Relaxed surfaces of Ge2Se3 (R-3m)

Miller indices refer to the conventional cell with roughly a = 3.7 Å, c = 29.4 Å. A slab's termination, or an adsorbate's site, needn't be the most stable one. Unless it was free, the lattice is the bulk crystal's, which may come from another functional.

A (0001) slab (2 Ge and 3 Se atoms), relaxed in RPBE:
5
Lattice="3.7523 0 0 -1.8762 3.2496 0 0 0 20.2002" pbc="T T F"
Se 0 0 6.898
Ge 1.876 1.083 8.337
Se 0 2.166 10.1
Ge 0 0 11.863
Se 1.876 1.083 13.302

A (0001) slab with H added as an adsorbate (6 Ge, 1 H and 9 Se atoms), relaxed in RPBE with the first 9 atoms held:
16
Lattice="0 6.4992 0 -5.6285 3.2496 0 0 0 20.2002" pbc="T T F"
Se 0 0 5.648
Se -1.876 3.25 5.648
Se -3.752 6.499 5.648
Ge -1.876 1.083 7.087
Ge -3.752 4.333 7.087
Ge 0 4.333 7.087
Se -3.752 2.166 8.85
Se 0 2.166 8.85
Se -1.876 5.416 8.85
Ge -0.161 6.406 10.427
Ge -1.856 3.221 10.743
Ge -3.767 6.531 10.743
Se -1.837 1.074 12.127
Se -5.617 7.621 12.127
Se -3.695 4.366 12.406
H -2.595 5.001 13.185

A (0001) slab with H added as an adsorbate (6 Ge, 1 H and 9 Se atoms), relaxed in RPBE with the first 9 atoms held:
16
Lattice="0 6.4992 0 -5.6285 3.2496 0 0 0 20.2002" pbc="T T F"
Se 0 0 5.648
Se -1.876 3.25 5.648
Se -3.752 6.499 5.648
Ge -1.876 1.083 7.087
Ge -3.752 4.333 7.087
Ge 0 4.333 7.087
Se -3.752 2.166 8.85
Se 0 2.166 8.85
Se -1.876 5.416 8.85
H -1.874 3.253 10.115
Ge -3.753 6.5 10.617
Ge -5.626 9.747 10.618
Ge -1.873 3.252 11.659
Se -3.868 4.401 12.368
Se -1.874 7.448 12.365
Se -5.509 7.651 12.37

A (0001) slab with H added as an adsorbate (6 Ge, 1 H and 9 Se atoms), relaxed in RPBE with the first 9 atoms held:
16
Lattice="0 6.4992 0 -5.6285 3.2496 0 0 0 20.2002" pbc="T T F"
Se 0 0 5.648
Se -1.876 3.25 5.648
Se -3.752 6.499 5.648
Ge -1.876 1.083 7.087
Ge -3.752 4.333 7.087
Ge 0 4.333 7.087
Se -3.752 2.166 8.85
Se 0 2.166 8.85
Se -1.876 5.416 8.85
Ge -1.719 3.159 10.63
Ge -0.157 6.409 10.63
Ge -3.752 6.68 10.63
Se -3.752 4.333 12.075
Se -1.876 1.083 12.166
Se 0 4.333 12.166
H -3.752 4.333 13.57

A (0001) slab (6 Ge and 9 Se atoms), relaxed in RPBE with the first 9 atoms held:
15
Lattice="0 6.4992 0 -5.6285 3.2496 0 0 0 20.2002" pbc="T T F"
Se 0 0 5.648
Se -1.876 3.25 5.648
Se -3.752 6.499 5.648
Ge -1.876 1.083 7.087
Ge -3.752 4.333 7.087
Ge 0 4.333 7.087
Se -3.752 2.166 8.85
Se 0 2.166 8.85
Se -1.876 5.416 8.85
Ge -1.887 3.242 10.659
Ge -3.764 6.493 10.659
Ge -0.009 6.494 10.663
Se -3.756 4.331 12.103
Se -0.007 4.328 12.104
Se -1.884 7.579 12.104

A (0001) slab (6 Ge and 9 Se atoms), relaxed in RPBE with the first 9 atoms held:
15
Lattice="0 6.4992 0 -5.6285 3.2496 0 0 0 20.2002" pbc="T T F"
Se 0 0 5.648
Se -1.876 3.25 5.648
Se -3.752 6.499 5.648
Ge -1.876 1.083 7.087
Ge -3.752 4.333 7.087
Ge 0 4.333 7.087
Se -3.752 2.166 8.85
Se 0 2.166 8.85
Se -1.876 5.416 8.85
Ge -1.878 3.249 10.473
Ge -3.753 6.501 10.473
Se -2.063 1.191 12.045
Se -0.001 4.12 12.045
Se -3.568 4.44 12.045
Ge -0.001 0.001 12.964

A (0001) slab with N added as an adsorbate (6 Ge, 1 N and 9 Se atoms), relaxed in RPBE with the first 9 atoms held:
16
Lattice="0 6.4992 0 -5.6285 3.2496 0 0 0 20.2002" pbc="T T F"
Se 0 0 5.648
Se -1.876 3.25 5.648
Se -3.752 6.499 5.648
Ge -1.876 1.083 7.087
Ge -3.752 4.333 7.087
Ge 0 4.333 7.087
Se -3.752 2.166 8.85
Se 0 2.166 8.85
Se -1.876 5.416 8.85
Ge -1.877 3.179 10.484
Ge -5.568 3.286 10.484
Ge -3.813 6.534 10.482
Se -3.549 4.449 12.216
Se -0.203 4.45 12.213
Se -1.875 7.348 12.216
N -1.875 5.416 12.715

A (0001) slab with N added as an adsorbate (6 Ge, 1 N and 9 Se atoms), relaxed in RPBE with the first 9 atoms held:
16
Lattice="0 6.4992 0 -5.6285 3.2496 0 0 0 20.2002" pbc="T T F"
Se 0 0 5.648
Se -1.876 3.25 5.648
Se -3.752 6.499 5.648
Ge -1.876 1.083 7.087
Ge -3.752 4.333 7.087
Ge 0 4.333 7.087
Se -3.752 2.166 8.85
Se 0 2.166 8.85
Se -1.876 5.416 8.85
Ge -0.096 0.055 10.504
Ge -1.984 3.168 10.561
Ge -3.736 6.634 10.561
Se -1.827 1.055 12.063
Se -3.839 4.037 12.416
Se -5.415 7.805 12.416
N -4.526 2.613 13.329

A (0001) slab with C added as an adsorbate (1 C, 6 Ge and 9 Se atoms), relaxed in RPBE with the first 9 atoms held:
16
Lattice="0 6.4992 0 -5.6285 3.2496 0 0 0 20.2002" pbc="T T F"
Se 0 0 5.648
Se -1.876 3.25 5.648
Se -3.752 6.499 5.648
Ge -1.876 1.083 7.087
Ge -3.752 4.333 7.087
Ge 0 4.333 7.087
Se -3.752 2.166 8.85
Se 0 2.166 8.85
Se -1.876 5.416 8.85
Ge -1.877 3.241 10.478
Ge -5.621 3.255 10.478
Ge -3.761 6.504 10.476
Se -3.508 4.476 12.54
Se -0.249 4.477 12.548
Se -1.878 7.299 12.54
C -1.879 5.418 12.637

A (0001) slab with O added as an adsorbate (6 Ge, 1 O and 9 Se atoms), relaxed in RPBE with the first 9 atoms held:
16
Lattice="0 6.4992 0 -5.6285 3.2496 0 0 0 20.2002" pbc="T T F"
Se 0 0 5.648
Se -1.876 3.25 5.648
Se -3.752 6.499 5.648
Ge -1.876 1.083 7.087
Ge -3.752 4.333 7.087
Ge 0 4.333 7.087
Se -3.752 2.166 8.85
Se 0 2.166 8.85
Se -1.876 5.416 8.85
O -5.11 2.95 9.985
Ge -1.532 3.129 10.932
Ge -3.476 6.262 10.932
Ge -5.217 3.012 11.805
Se -1.596 0.921 12.469
Se -3.364 4.222 12.697
Se -5.339 7.301 12.697

A (0001) slab with O added as an adsorbate (6 Ge, 1 O and 9 Se atoms), relaxed in RPBE with the first 9 atoms held:
16
Lattice="0 6.4992 0 -5.6285 3.2496 0 0 0 20.2002" pbc="T T F"
Se 0 0 5.648
Se -1.876 3.25 5.648
Se -3.752 6.499 5.648
Ge -1.876 1.083 7.087
Ge -3.752 4.333 7.087
Ge 0 4.333 7.087
Se -3.752 2.166 8.85
Se 0 2.166 8.85
Se -1.876 5.416 8.85
Ge -1.717 3.157 10.593
Ge -0.158 6.408 10.594
Ge -3.753 6.683 10.593
Se -3.751 4.333 11.895
Se -1.875 1.083 12.119
Se 0 4.334 12.119
O -3.752 4.333 13.566

A (0001) slab with CO added as an adsorbate (1 C, 6 Ge, 1 O and 9 Se atoms), relaxed in RPBE with the first 9 atoms held:
17
Lattice="0 6.4992 0 -5.6285 3.2496 0 0 0 20.2002" pbc="T T F"
Se 0 0 5.648
Se -1.876 3.25 5.648
Se -3.752 6.499 5.648
Ge -1.876 1.083 7.087
Ge -3.752 4.333 7.087
Ge 0 4.333 7.087
Se -3.752 2.166 8.85
Se 0 2.166 8.85
Se -1.876 5.416 8.85
Ge 0 0 10.659
Ge -1.875 3.249 10.658
Ge -3.753 6.5 10.658
Se -1.877 1.084 12.102
Se -3.752 4.333 12.101
Se 0 4.332 12.102
C -5.421 3.375 16.315
O -4.685 4.001 16.921
